Relaxed crystal structures

Mn4Co2Ge3 (Ima2), relaxed in r2SCAN:
{"group": "Ima2", "cell": {"a": 7.109, "b": 10.683, "c": 6.488}, "sites": [["Mn", "4b", 0.25, 0.2001, 0.305], ["Mn", "4b", 0.25, 0.7676, 0.2553], ["Mn", "4b", 0.25, 0.9925, 0.9075], ["Mn", "4a", 0, 0, 0.262], ["Co", "8c", 0.0457, 0.3774, 0.137], ["Ge", "4b", 0.25, 0.9594, 0.5203], ["Ge", "8c", 0.0118, 0.1694, 0.9989]]}

MnCoGe (P-62m), relaxed in r2SCAN:
{"group": "P-62m", "cell": {"a": 6.469, "c": 3.261}, "sites": [["Mn", "3g", 0.5993, 0, 0.5], ["Co", "3f", 0.26, 0, 0], ["Ge", "2c", "1/3", "2/3", 0], ["Ge", "1b", 0, 0, 0.5]]}

MnCo3Ge2 (Immm), relaxed in r2SCAN:
{"group": "Immm", "cell": {"a": 4.017, "b": 12.175, "c": 5.738}, "sites": [["Mn", "4g", 0, 0.3356, 0], ["Co", "4j", 0.5, 0, 0.2379], ["Co", "8l", 0, 0.1629, 0.2431], ["Ge", "2a", 0, 0, 0], ["Ge", "2c", 0.5, 0.5, 0], ["Ge", "4h", 0, 0.3233, 0.5]]}

FeCo3Ge2 (Immm), relaxed in r2SCAN:
{"group": "Immm", "cell": {"a": 4.04, "b": 12.202, "c": 5.718}, "sites": [["Fe", "4g", 0, 0.3352, 0], ["Co", "4j", 0.5, 0, 0.2467], ["Co", "8l", 0, 0.1658, 0.248], ["Ge", "2a", 0, 0, 0], ["Ge", "2c", 0.5, 0.5, 0], ["Ge", "4h", 0, 0.3266, 0.5]]}
